Relaxed point defects in Ba2CrO5 (C2/m)

Each is one defect in a periodic cell, named by the atoms that it adds and removes. Nearby atoms may have rearranged, and its site needn't be the most stable one. Unless it was free, the lattice is the bulk crystal's, which may come from another functional.

One O vacancy (Ba16Cr8O39, charge +2), loosely relaxed in r2SCAN:
63
Lattice="3.3516 5.9466 -6.7471 3.3516 -5.9466 -6.7471 -11.103 0 -6.8034" pbc="T T T"
O -2.444 0.34 -18.351
Ba -5.07 -0.156 -18.241
O -0.584 -0.16 -16.459
O -4.658 1.571 -15.302
O -4.745 -1.633 -15.153
Ba -2.333 -0.094 -14.252
O -0.595 1.524 -13.569
O -0.403 -1.469 -13.43
Ba -5.862 3.008 -12.963
Ba 1.31 0.146 -12.662
Ba -5.7 -2.859 -12.607
O -3.673 4.708 -12.171
O -3.662 1.359 -12.023
O -3.401 -4.521 -11.847
O -3.453 -1.338 -11.845
Ba -8.381 -0.076 -11.769
O 3.779 1.607 -11.84
Ba -1.289 3.03 -11.786
Ba -1.093 -2.969 -11.627
O 3.725 -1.68 -11.481
O 1.482 2.905 -11.454
Cr -4.188 -5.871 -11.307
O -5.755 -0.164 -11.242
Cr -4.12 0.023 -11.161
Cr 3.095 2.959 -11.162
O -8.012 -3.286 -11.011
Cr 3.115 -3.085 -10.843
O 1.481 -3.006 -10.797
O -7.745 3.045 -10.77
O -0.716 0.169 -10.7
O -3.676 0.17 -9.603
Cr -7.514 -3.083 -9.463
O -5.879 -3.003 -9.513
O 3.341 3.041 -9.536
O 3.609 -3.292 -9.294
O 1.36 -0.16 -9.06
Cr -0.275 0.027 -9.142
Cr -7.494 2.954 -9.145
Cr -0.205 -5.865 -9.001
O -5.881 2.901 -8.856
O -8.125 -1.681 -8.819
Ba -3.297 -2.972 -8.68
O -0.994 -4.516 -8.46
O -0.942 -1.333 -8.456
Ba 3.984 -0.084 -8.542
O -8.178 1.598 -8.474
Ba -3.103 3.028 -8.509
O -0.732 1.363 -8.28
O -0.721 4.713 -8.139
Ba 1.298 -2.86 -7.699
Ba -5.7 0.144 -7.643
Ba 1.458 3.008 -7.345
O -3.982 -1.473 -6.874
O 3.347 -1.712 -6.752
O 3.351 1.464 -6.756
O 3.35 4.757 -6.756
O -3.801 1.521 -6.731
Ba -2.06 -0.089 -6.05
O 0.348 -1.625 -5.145
O 0.261 1.575 -5.009
O -3.807 -0.156 -3.849
Ba 0.665 -0.162 -2.079
O -1.949 0.346 -1.956

One O vacancy (Ba16Cr8O39, charge +1, atomic moments summing to 0.9 μB), loosely relaxed in r2SCAN:
63
Lattice="3.3516 5.9466 -6.7471 3.3516 -5.9466 -6.7471 -11.103 0 -6.8034" pbc="T T T"
O -2.433 0.33 -18.353
Ba -5.077 -0.151 -18.225
O -0.579 -0.172 -16.456
O -4.65 1.554 -15.305
O -4.738 -1.629 -15.138
Ba -2.347 -0.094 -14.264
O -0.603 1.524 -13.579
O -0.406 -1.47 -13.432
Ba -5.862 3.016 -12.995
Ba 1.31 0.153 -12.659
Ba -5.717 -2.86 -12.609
O -3.66 4.705 -12.174
O -3.665 1.362 -12.028
O -3.389 -4.521 -11.839
O -3.449 -1.339 -11.839
Ba -8.395 -0.077 -11.778
O 3.778 1.594 -11.825
Ba -1.284 3.027 -11.791
Ba -1.08 -2.96 -11.616
O 3.745 -1.676 -11.471
O 1.464 2.908 -11.475
Cr -4.178 -5.875 -11.305
O -5.759 -0.166 -11.254
Cr -4.124 0.026 -11.162
Cr 3.084 2.96 -11.166
O -8.002 -3.293 -11.032
Cr 3.113 -3.087 -10.835
O 1.464 -3.008 -10.786
O -7.72 3.061 -10.777
O -0.707 0.177 -10.705
O -3.687 0.178 -9.599
Cr -7.511 -3.087 -9.471
O -5.864 -3.005 -9.523
O 3.317 3.057 -9.531
O 3.601 -3.295 -9.273
Cr -0.272 0.03 -9.141
Cr -7.482 2.955 -9.143
Cr -0.216 -5.873 -9
O 1.364 -0.162 -9.05
O -8.144 -1.679 -8.833
O -5.861 2.903 -8.836
Ba -3.314 -2.963 -8.683
O -1.006 -4.518 -8.467
O -0.947 -1.334 -8.462
Ba 3.994 -0.084 -8.532
O -8.176 1.586 -8.492
Ba -3.105 3.025 -8.515
O -0.73 1.366 -8.275
O -0.735 4.708 -8.131
Ba 1.315 -2.859 -7.699
Ba -5.702 0.146 -7.644
Ba 1.462 3.014 -7.314
O -3.979 -1.47 -6.873
O 3.347 -1.701 -6.751
O 3.353 1.472 -6.755
O 3.351 4.775 -6.753
O -3.793 1.525 -6.721
Ba -2.045 -0.094 -6.039
O 0.341 -1.621 -5.161
O 0.252 1.557 -5.008
O -3.812 -0.172 -3.849
Ba 0.674 -0.155 -2.09
O -1.961 0.331 -1.95

One Ba vacancy (Ba15Cr8O40, charge -2), loosely relaxed in r2SCAN:
63
Lattice="3.3516 5.9466 -6.7471 3.3516 -5.9466 -6.7471 -11.103 0 -6.8034" pbc="T T T"
O -2.341 -0.004 -17.995
Cr -0.723 -0.003 -17.869
O -0.331 0 -16.274
O -4.684 -1.682 -15.136
O -4.686 1.682 -15.14
Ba -2.4 0 -14.402
O -7.661 -4.417 -13.725
O -7.661 4.417 -13.725
O -7.685 -1.465 -13.578
O -0.575 -1.518 -13.576
O -7.681 1.461 -13.58
O -0.574 1.515 -13.571
Ba 1.293 -0.004 -12.874
Ba -6.033 -3.117 -12.603
Ba -6.034 3.115 -12.602
O 3.334 -1.735 -12.062
O 3.323 1.741 -12.061
O -3.489 -4.587 -11.874
O -3.569 -1.356 -11.918
O -3.563 1.349 -11.92
O -3.49 4.579 -11.871
Ba -8.417 0 -11.777
Ba -1.21 -2.966 -11.712
Ba -1.207 2.963 -11.707
O 1.36 -3.324 -11.131
Cr 2.99 -3.053 -11.148
O -5.754 0.002 -11.142
Cr -4.114 -0.002 -11.133
Cr 2.987 3.056 -11.141
O 1.358 3.331 -11.116
O -0.622 -0.01 -10.762
O -8.039 -2.683 -10.619
O -8.043 2.688 -10.62
O 3.487 -2.838 -9.611
O -3.621 0 -9.57
O 3.492 2.834 -9.608
O -5.835 -2.934 -9.163
Cr -0.223 -0.005 -9.17
O -5.836 2.935 -9.169
Cr -7.488 -2.878 -9.101
Cr -7.488 2.879 -9.102
O 1.412 -0.007 -9.05
Ba 4.152 -0.003 -8.68
Ba -3.183 -2.96 -8.634
Ba -3.182 2.954 -8.634
O -0.853 -4.599 -8.455
O -0.851 4.598 -8.453
O -0.817 -1.355 -8.413
O -0.812 1.351 -8.421
O -7.95 -1.588 -8.175
O -7.95 1.586 -8.18
Ba -5.656 -0.003 -7.559
Ba 1.584 -3.046 -7.486
Ba 1.587 3.041 -7.489
O -3.834 -1.518 -6.784
O -3.839 1.514 -6.785
Ba -2.012 0.001 -5.927
O 0.351 -1.566 -5.092
O 0.352 1.569 -5.099
O -4.079 -0.004 -4.046
Cr -3.619 -0.001 -2.477
O -1.983 0.002 -2.395
Ba 0.764 0 -1.842

One Ba vacancy (Ba15Cr8O40, charge -1, atomic moments summing to 0.9 μB), loosely relaxed in r2SCAN:
63
Lattice="3.3516 5.9466 -6.7471 3.3516 -5.9466 -6.7471 -11.103 0 -6.8034" pbc="T T T"
O -2.336 0.002 -17.978
Cr -0.714 -0.001 -17.861
O -0.31 0.004 -16.274
O -4.664 -1.682 -15.171
O -4.667 1.682 -15.171
Ba -2.396 0.001 -14.382
O -7.642 -1.576 -13.64
O -0.567 -1.516 -13.572
O -0.568 1.513 -13.566
O -7.64 1.573 -13.642
Ba 1.295 -0.002 -12.866
Ba -5.999 -3.196 -12.584
Ba -6 3.194 -12.585
O 3.347 -1.759 -11.967
O 3.34 1.758 -11.969
O -3.498 -4.585 -11.878
O -3.599 -1.357 -11.924
Ba -8.358 -0.001 -11.911
O -3.594 1.348 -11.928
O -3.502 4.576 -11.871
Ba -1.215 -2.962 -11.716
Ba -1.212 2.962 -11.714
O 1.369 -3.372 -11.109
Cr 2.998 -3.115 -11.112
O -5.778 0.002 -11.112
Cr -4.139 -0.002 -11.137
Cr 2.996 3.112 -11.109
O 1.368 3.374 -11.096
O -8.041 -2.707 -10.665
O -0.557 -0.01 -10.716
O -8.045 2.71 -10.667
O 3.495 -2.993 -9.56
O -3.618 0 -9.585
O 3.5 2.986 -9.559
O -5.851 -2.871 -9.183
O -5.851 2.874 -9.191
Cr -7.503 -2.871 -9.136
Cr -0.189 -0.004 -9.119
Cr -7.502 2.872 -9.139
O 1.439 -0.004 -8.962
Ba 4.176 -0.004 -8.706
Ba -3.187 -2.953 -8.627
Ba -3.188 2.949 -8.632
O -0.837 -4.599 -8.435
O -0.795 -1.357 -8.374
O -0.793 1.355 -8.384
O -0.838 4.598 -8.437
O -8.018 -1.584 -8.224
O -8.016 1.584 -8.229
Ba -5.673 -0.003 -7.599
Ba 1.54 -3.11 -7.467
Ba 1.542 3.106 -7.473
O 3.395 -4.683 -6.854
O 3.393 4.681 -6.854
O -3.862 -1.516 -6.79
O -3.866 1.515 -6.791
Ba -2.044 0 -5.949
O 0.357 -1.538 -5.11
O 0.357 1.536 -5.115
O -4.096 0 -4.03
Cr -3.619 0 -2.471
O -1.98 0 -2.401
Ba 0.794 -0.001 -2.046

One interstitial Ba atom (Ba17Cr8O40, charge +2), loosely relaxed in r2SCAN:
65
Lattice="3.3516 5.9466 -6.7471 3.3516 -5.9466 -6.7471 -11.103 0 -6.8034" pbc="T T T"
Ba -5.024 0.074 -18.453
O -2.401 -0.053 -17.672
Cr -0.772 0.076 -17.739
O -0.195 -0.134 -16.21
O -4.885 -1.612 -15.382
O -4.853 1.506 -15.406
Ba -2.621 -0.091 -14.789
O -7.627 -4.455 -13.558
O -7.689 -1.475 -13.587
O -7.6 1.525 -13.569
O -7.61 4.526 -13.488
O -1.017 -1.648 -13.254
O -0.849 1.309 -13.174
Ba -5.841 -2.918 -12.854
Ba 1.502 -0.042 -12.917
Ba -5.859 3.023 -12.704
O -4.415 -0.375 -12.538
O 3.682 1.548 -11.995
O -3.509 4.883 -12.017
O 3.763 -1.553 -11.922
Ba -8.553 0.03 -11.86
O 1.422 2.928 -11.708
Ba -1.074 -3.646 -11.632
O 1.392 -2.677 -11.632
Ba -1.222 3.3 -11.582
O -3.7 -4.352 -11.487
Ba -1.607 -0.221 -11.376
Cr 2.986 -2.861 -11.256
Cr 3 2.88 -11.265
Cr -4.622 0.195 -11.014
O -3.771 1.62 -10.929
O -7.907 -2.897 -10.837
O -8.082 2.797 -10.823
O -6.177 0.391 -10.592
O 0.982 0.096 -10.268
O -3.932 -0.872 -9.972
O 3.193 -2.901 -9.64
O 3.157 2.805 -9.644
Cr -7.555 -3.043 -9.254
Cr -7.556 2.978 -9.295
O -5.926 3.231 -9.297
O -5.923 -3.159 -9.058
O -0.776 -1.351 -8.78
Cr 0.145 0.04 -8.844
O -0.881 1.337 -8.751
Ba 3.878 0.021 -8.673
O -0.807 -4.675 -8.542
Ba -3.301 -3.253 -8.476
Ba -3.306 3.048 -8.482
O -0.832 4.519 -8.465
O -8.108 -1.736 -8.398
O -7.959 1.675 -8.349
Ba -5.783 -0.199 -7.767
O 1.173 0.057 -7.586
Ba 1.58 -3.033 -7.438
Ba 1.624 3.06 -7.386
O -3.897 -1.597 -6.858
O -3.853 1.273 -6.932
Ba -1.9 -0.202 -6.237
O 0.182 1.691 -5.201
O 0.346 -1.693 -5.113
O -3.552 -0.151 -4.032
Cr -3.446 -0.105 -2.386
O -1.885 -0.111 -1.937
Ba 0.798 0.009 -1.802

One interstitial Ba atom (Ba17Cr8O40, charge +1, atomic moments summing to 0.9 μB), loosely relaxed in r2SCAN:
65
Lattice="3.3516 5.9466 -6.7471 3.3516 -5.9466 -6.7471 -11.103 0 -6.8034" pbc="T T T"
Ba -5.015 0.084 -18.438
O -2.418 -0.041 -17.66
Cr -0.777 0.083 -17.739
O -0.194 -0.139 -16.204
O -4.895 -1.61 -15.379
O -4.866 1.487 -15.43
Ba -2.609 -0.093 -14.769
O -7.694 -1.476 -13.586
O -7.597 1.532 -13.568
O -7.62 -4.449 -13.545
O -7.604 4.529 -13.465
O -0.987 -1.642 -13.26
O -0.844 1.312 -13.181
Ba 1.449 -0.058 -12.955
Ba -5.826 -2.893 -12.836
Ba -5.856 3.013 -12.65
O -4.36 -0.394 -12.566
O 3.672 1.547 -11.993
O -3.525 4.884 -12.032
O 3.758 -1.547 -11.917
Ba -8.532 0.034 -11.856
Ba -1.084 -3.639 -11.652
O 1.417 2.937 -11.695
O 1.397 -2.694 -11.632
Ba -1.254 3.297 -11.595
O -3.699 -4.331 -11.471
Ba -1.637 -0.223 -11.354
Cr 2.989 -2.86 -11.253
Cr 2.996 2.881 -11.262
Cr -4.626 0.194 -11.033
O -3.73 1.629 -10.949
O -7.893 -2.883 -10.83
O -8.095 2.808 -10.818
O -6.19 0.42 -10.57
O 1.016 0.083 -10.267
O -3.936 -0.9 -9.971
O 3.189 -2.896 -9.634
O 3.16 2.81 -9.64
Cr -7.565 2.98 -9.289
O -5.937 3.237 -9.288
Cr -7.563 -3.051 -9.243
O -5.936 -3.17 -9.024
Cr 0.156 0.037 -8.855
O -0.763 -1.36 -8.793
O -0.878 1.335 -8.789
Ba 3.865 0.021 -8.659
O -0.807 -4.666 -8.553
Ba -3.295 -3.244 -8.512
Ba -3.304 3.034 -8.513
O -0.831 4.506 -8.467
O -8.124 -1.756 -8.373
O -7.971 1.681 -8.338
Ba -5.761 -0.21 -7.803
O 1.159 0.066 -7.573
Ba 1.579 -3.039 -7.434
Ba 1.627 3.071 -7.381
O -3.888 -1.608 -6.864
O -3.852 1.272 -6.944
Ba -1.912 -0.204 -6.255
O 0.199 1.696 -5.195
O 0.347 -1.696 -5.116
O -3.562 -0.152 -4.05
Cr -3.447 -0.108 -2.396
O -1.876 -0.118 -1.943
Ba 0.799 0.007 -1.781

O in place of one Ba atom (Ba15Cr8O41, charge -2), loosely relaxed in r2SCAN:
64
Lattice="3.3516 5.9466 -6.7471 3.3516 -5.9466 -6.7471 -11.103 0 -6.8034" pbc="T T T"
Cr -0.685 -0.05 -17.777
O -2.306 -0.03 -17.724
O -0.169 -0.106 -16.223
O -4.621 -1.567 -15.25
O -4.673 1.769 -15.016
Ba -2.338 0.007 -14.493
O -7.058 4.424 -13.7
O -0.53 1.535 -13.642
O -7.566 -1.563 -13.508
O -0.506 -1.464 -13.542
O -7.736 1.498 -13.515
Ba 1.406 0.083 -12.95
Ba -6.09 -3.317 -12.488
Ba -5.77 2.874 -12.535
O -3.438 1.186 -11.974
O -3.539 4.548 -11.867
O -3.51 -4.617 -11.801
O -3.702 -1.51 -11.785
Ba -8.396 -0.028 -11.767
O 3.379 1.746 -11.819
Ba -1.241 2.947 -11.778
Ba -1.18 -2.881 -11.675
O 3.361 -1.637 -11.659
O 1.305 3.317 -11.296
Cr -4.118 -0.056 -11.11
O -5.743 0.148 -11.138
Cr 2.923 3.124 -11.067
O 1.339 -3.276 -10.994
Cr 2.966 -3.062 -10.938
O -8.18 -2.892 -10.669
O -0.461 -0.013 -10.705
O -7.955 2.705 -10.633
O -5.83 -3.197 -9.488
O -3.636 0.015 -9.546
O 3.244 3.053 -9.471
O 3.439 -3.05 -9.371
Cr -7.448 -2.944 -9.218
Cr -0.17 -0.048 -9.087
Cr -7.491 2.921 -9.085
O -5.838 2.84 -9.018
O 1.436 -0.235 -8.849
Ba -3.235 -2.892 -8.695
O -0.732 -4.568 -8.641
Ba 4.125 0.046 -8.598
Ba -3.085 2.973 -8.555
O -7.686 -1.496 -8.485
O -0.913 -1.355 -8.376
O -0.708 1.334 -8.362
O -0.713 4.627 -8.394
O -8.118 1.707 -8.136
Ba -5.705 0.153 -7.466
Ba 1.428 -2.95 -7.399
O 2.008 -5.435 -7.151
Ba 1.787 3.513 -7.034
O -3.944 -1.481 -6.848
O -3.779 1.567 -6.712
O 3.12 -4.687 -6.558
Ba -2.045 -0.03 -5.868
O 0.33 -1.526 -5.052
O 0.338 1.636 -5
O -4.286 -0.157 -4.101
O -1.992 -0.091 -2.88
Cr -3.6 -0.043 -2.62
Ba 0.71 0.026 -1.907

O in place of one Ba atom (Ba15Cr8O41, charge -4), loosely relaxed in r2SCAN:
64
Lattice="3.3516 5.9466 -6.7471 3.3516 -5.9466 -6.7471 -11.103 0 -6.8034" pbc="T T T"
O -2.409 0.004 -18.225
Cr -0.816 0.004 -17.876
O -0.609 0.011 -16.24
O -4.489 -1.751 -15.129
O -4.49 1.748 -15.131
Ba -2.369 0.004 -14.093
O -7.601 -1.507 -13.66
O -7.592 1.494 -13.658
O -0.526 -1.489 -13.403
O -0.528 1.493 -13.387
Ba -6.048 -3.229 -12.827
Ba -6.052 3.227 -12.831
Ba 1.573 0.002 -12.66
Ba -8.324 -0.007 -11.923
O -3.504 -4.584 -11.816
O -3.523 -1.347 -11.791
O -3.519 1.346 -11.786
O -3.507 4.584 -11.805
Ba -1.111 -2.895 -11.539
Ba -1.108 2.901 -11.522
O -5.741 0.001 -11.087
O 1.511 -3.202 -10.958
Cr -4.11 -0.001 -11.015
O 1.51 3.21 -10.93
O -7.749 -2.732 -10.693
O -7.756 2.734 -10.693
O -0.514 -0.039 -10.497
O 2.547 0.039 -10.495
O 3.903 -2.652 -9.893
O 3.916 2.654 -9.892
O -3.662 -0.005 -9.439
Cr -7.354 -2.801 -9.114
Cr -7.355 2.799 -9.116
O -5.717 -2.681 -8.99
O -5.717 2.68 -9
Cr -0.384 -0.013 -8.846
Ba 4.313 -0.001 -8.838
O -0.804 -4.576 -8.553
O -0.802 4.586 -8.558
Ba -3.162 -3.015 -8.451
Ba -3.161 3.014 -8.455
O 1.179 -0.014 -8.407
O -8.003 -1.513 -8.304
O -8.003 1.51 -8.307
O -1.039 -1.398 -8.172
O -1.026 1.398 -8.215
Ba 1.627 -2.847 -7.908
Ba 1.635 2.827 -7.913
Ba -5.631 -0.003 -7.432
O 3.38 -4.387 -7.258
O 3.378 4.377 -7.266
O -3.851 -1.542 -6.621
O -3.851 1.54 -6.632
O 0.08 -3.845 -5.79
Ba -2.028 0.003 -5.778
O 0.094 3.872 -5.785
O 0.34 1.384 -4.966
O 0.33 -1.371 -4.937
Cr -0.209 -2.878 -4.505
Cr -0.206 2.884 -4.519
O -4.287 0.006 -4.1
O -2.024 0.01 -2.749
Cr -3.655 0.007 -2.596
Ba 0.723 -0.005 -2.151

O in place of one Ba atom (Ba15Cr8O41, charge -1, atomic moments summing to 0.9 μB), loosely relaxed in r2SCAN:
64
Lattice="3.3516 5.9466 -6.7471 3.3516 -5.9466 -6.7471 -11.103 0 -6.8034" pbc="T T T"
Cr -0.697 -0.02 -17.81
O -2.317 0.083 -17.797
O -0.206 -0.154 -16.254
O -4.63 -1.617 -15.211
O -4.696 1.745 -15.092
Ba -2.35 -0.011 -14.477
O -7.588 -1.59 -13.57
O -7.695 1.488 -13.612
O -0.555 1.526 -13.644
O -7.471 4.482 -13.626
O -0.52 -1.469 -13.523
O -7.813 -4.6 -13.323
Ba 1.362 0.087 -12.914
Ba -5.899 2.984 -12.615
Ba -5.952 -3.121 -12.438
O -3.522 1.258 -12.033
Ba -8.392 -0.019 -11.86
O 3.424 1.74 -11.9
O -3.584 4.595 -11.944
O -3.456 -4.578 -11.765
Ba -1.252 2.954 -11.801
Ba -1.163 -2.892 -11.664
O 3.333 -1.698 -11.719
O -3.638 -1.438 -11.728
O 1.338 3.268 -11.265
Cr -4.128 0.023 -11.113
O -5.765 0.1 -11.133
Cr 2.97 3.102 -11.118
O 1.363 -3.382 -11.007
Cr 2.983 -3.121 -10.986
O -8.151 -2.775 -10.667
O -0.453 0.028 -10.691
O -7.955 2.647 -10.61
O -3.625 0.168 -9.564
O 3.366 3.047 -9.535
O 3.473 -3.11 -9.421
O -5.872 -2.973 -9.364
Cr -7.514 -2.879 -9.178
Cr -0.158 -0.045 -9.078
Cr -7.492 2.877 -9.064
O -5.842 2.805 -8.996
O 1.452 -0.224 -8.836
Ba -3.23 -2.9 -8.668
Ba 4.169 -0.018 -8.681
O -0.704 -4.588 -8.564
Ba -3.099 2.961 -8.53
O -0.889 -1.375 -8.402
O -0.742 4.618 -8.354
O -7.915 -1.515 -8.336
O -0.688 1.327 -8.32
O -8.106 1.67 -8.1
Ba -5.695 0.122 -7.511
Ba 1.467 -2.932 -7.446
Ba 1.583 3.183 -7.281
O 2.286 -5.52 -6.836
O -3.918 -1.476 -6.841
O -3.802 1.546 -6.697
Ba -2.047 -0.035 -5.877
O 0.333 -1.543 -5.135
O 0.357 1.59 -5.073
O -4.21 -0.16 -4.043
O -1.953 -0.126 -2.707
Cr -3.577 -0.056 -2.547
Ba 0.742 0.002 -1.915

O in place of one Ba atom (Ba15Cr8O41, charge -3, atomic moments summing to 0.9 μB), loosely relaxed in r2SCAN:
64
Lattice="3.3516 5.9466 -6.7471 3.3516 -5.9466 -6.7471 -11.103 0 -6.8034" pbc="T T T"
O -2.319 -0.09 -18.12
Cr -0.719 -0.027 -17.858
O -0.447 0.145 -16.245
O -4.578 -1.723 -15.201
O -4.674 1.666 -15.174
Ba -2.354 0.052 -14.255
O -7.575 -4.386 -13.855
O -7.572 -1.487 -13.671
O -0.564 -1.548 -13.596
O -0.442 1.445 -13.404
Ba 1.46 -0.092 -12.805
Ba -5.92 -3.105 -12.746
Ba -6.072 3.106 -12.643
O 3.55 1.778 -12.247
O -3.463 -4.658 -11.932
O -3.545 -1.361 -11.945
Ba -8.435 -0.068 -11.939
O -3.447 1.328 -11.795
Ba -1.196 -2.988 -11.733
O -3.384 4.519 -11.684
Ba -0.981 2.869 -11.515
O -5.748 0.034 -11.295
O 1.376 -3.266 -11.084
Cr -4.122 -0.033 -11.131
Cr 3.046 3.031 -11.111
O 1.501 3.658 -10.861
O -0.406 -0.323 -10.681
O -8.044 2.625 -10.66
O -7.74 -2.657 -10.627
O 2.375 1.291 -10.615
O 3.541 -2.567 -9.731
O 3.896 3.205 -9.731
O -3.752 -0.14 -9.537
O -5.772 2.884 -9.337
Cr -7.411 2.834 -9.176
Cr -0.241 -0.124 -9.057
Cr -7.411 -2.879 -9.048
O -5.771 -2.938 -8.874
Ba 4.15 0.048 -8.789
O 1.321 -0.256 -8.609
O -0.813 1.368 -8.589
Ba -3.193 2.926 -8.646
O -0.835 4.601 -8.56
Ba -3.153 -3.015 -8.503
O -0.875 -4.588 -8.399
O -1.042 -1.333 -8.264
O -7.963 -1.601 -8.154
O -7.838 1.552 -8.221
Ba 1.65 3.057 -7.841
Ba 1.596 -3.036 -7.571
Ba -5.619 -0.116 -7.429
O 3.426 4.432 -6.991
O 3.377 1.497 -6.877
O -3.795 1.464 -6.799
O -3.794 -1.585 -6.626
Ba -1.955 -0.057 -5.845
O 0.059 3.829 -5.639
O 0.324 -1.713 -5.396
O 0.289 1.307 -4.712
Cr -0.331 2.814 -4.414
O -4.061 0.15 -4.048
Cr -3.612 0.063 -2.479
O -1.982 0.11 -2.366
Ba 0.842 -0.007 -1.932

Ba in place of one O atom (Ba17Cr8O39, charge +2), loosely relaxed in r2SCAN:
64
Lattice="3.3516 5.9466 -6.7471 3.3516 -5.9466 -6.7471 -11.103 0 -6.8034" pbc="T T T"
Ba -4.975 0.007 -18.257
Cr -1.18 0.01 -18.245
O -2.369 -0.01 -17.096
Ba 0.396 -0.025 -15.726
O -4.771 -1.612 -15.186
O -4.734 1.61 -15.179
Ba -2.656 -0.031 -14.26
O -0.349 -1.483 -13.873
O -0.37 1.448 -13.903
O -7.727 -4.474 -13.379
O -7.719 4.482 -13.372
Ba -5.993 -2.814 -12.759
Ba -5.981 2.818 -12.755
Ba 1.408 -0.019 -12.336
Ba -1.15 -2.902 -11.893
O -3.562 -1.358 -11.889
O -3.565 1.334 -11.89
Ba -1.161 2.873 -11.926
O -3.7 4.557 -11.796
O -3.672 -4.538 -11.705
O 3.727 -1.546 -11.726
Ba -8.585 0 -11.739
O 3.714 1.536 -11.736
O -5.829 -0.015 -11.53
O 1.438 -2.776 -11.196
Cr -4.234 -0.013 -11.196
O 1.429 2.781 -11.224
Cr 3.078 -2.924 -11.072
Cr 3.068 2.917 -11.083
O -0.927 0 -10.764
O -7.888 -2.774 -10.65
O -7.872 2.756 -10.644
O -4.01 -0.008 -9.566
O 3.496 -3.069 -9.506
O 1.367 0.001 -9.474
O 3.47 3.06 -9.513
Cr -0.256 0.006 -9.258
Cr -7.493 -2.917 -9.075
Cr -7.492 2.925 -9.069
O -5.859 -2.89 -8.919
O -5.858 2.962 -8.902
Ba -3.178 -2.548 -8.77
O -0.589 -4.557 -8.667
Ba -3.193 2.514 -8.742
Ba 3.951 0.007 -8.619
O -0.533 4.677 -8.521
O -0.736 -1.317 -8.4
O -0.728 1.345 -8.416
O -8.09 -1.644 -8.209
O -8.062 1.645 -8.195
Ba 1.505 -3.056 -7.47
Ba -5.81 -0.026 -7.434
Ba 1.509 3.061 -7.447
O -3.814 -1.462 -6.801
O 3.22 -1.437 -6.791
O -3.833 1.429 -6.778
O 3.233 1.442 -6.783
Ba -1.904 -0.017 -5.933
O 0.245 -1.719 -5.197
O 0.241 1.712 -5.195
O -4.001 -0.064 -4.125
O -1.689 0.059 -2.769
Cr -3.316 0.028 -2.64
Ba 0.797 0.004 -1.642

Cr in place of one O atom (Ba16Cr9O39, charge +2, atomic moments summing to 3.5 μB), loosely relaxed in r2SCAN:
64
Lattice="3.3516 5.9466 -6.7471 3.3516 -5.9466 -6.7471 -11.103 0 -6.8034" pbc="T T T"
Ba -5.144 0.042 -18.657
O -1.475 0.016 -16.686
O -4.554 1.642 -15.278
O -4.765 -1.745 -14.945
Ba -2.411 -0.033 -14.045
O -7.632 -4.453 -13.667
O -7.655 -1.45 -13.498
O -0.524 1.472 -13.478
O -0.447 -1.502 -13.444
Ba -5.937 3.036 -13.304
Ba -5.873 -2.949 -12.646
Ba 1.336 0.014 -12.518
O -3.566 -4.738 -12.243
O 3.662 1.647 -11.96
O 3.749 -1.655 -11.946
O -3.734 1.323 -11.947
O -3.559 -1.359 -11.754
Ba -8.383 -0.006 -11.685
Ba -1.196 -2.91 -11.603
Ba -1.308 2.841 -11.636
O -3.836 4.303 -11.47
O 1.47 -2.803 -11.163
O 1.454 2.968 -11.175
Cr 3.103 -2.924 -11.1
Cr 3.103 2.936 -11.085
Cr -4.142 0.012 -11.024
O -7.994 -3.132 -10.938
O -5.768 -0.102 -10.888
O -7.046 3.898 -10.791
O -0.731 0.025 -10.63
Cr -5.294 4.223 -10.309
O 3.574 -2.851 -9.533
O -5.812 -2.844 -9.464
O -3.541 0.167 -9.506
O 3.541 2.785 -9.52
Cr -7.446 -2.974 -9.411
O -7.971 1.582 -9.217
Cr -7.412 3.118 -9.202
Cr -0.55 -5.884 -9.094
Cr -0.264 -0.11 -9.069
O 1.378 -0.176 -9.025
O -5.656 3.132 -8.851
O -8.086 -1.607 -8.718
Ba 4.086 -0.049 -8.571
Ba -3.276 -2.934 -8.499
O -0.867 -1.488 -8.378
Ba -2.95 2.825 -8.295
O -0.763 1.194 -8.18
O -0.762 4.642 -8.222
O -0.809 -4.588 -8.138
Ba -5.694 0.07 -7.796
Ba 1.469 2.858 -7.565
Ba 1.587 -2.869 -7.495
O 3.217 4.539 -7.01
O -4.093 -1.523 -6.679
O 3.338 1.46 -6.733
O -3.857 1.431 -6.575
Ba -2.063 -0.152 -5.873
O 0.338 -1.601 -4.982
O 0.255 1.589 -5.014
Cr -6.763 0.076 -4.305
O -5.089 0.101 -3.594
O -2.395 0.132 -2.982
Ba 0.529 0.113 -2.06
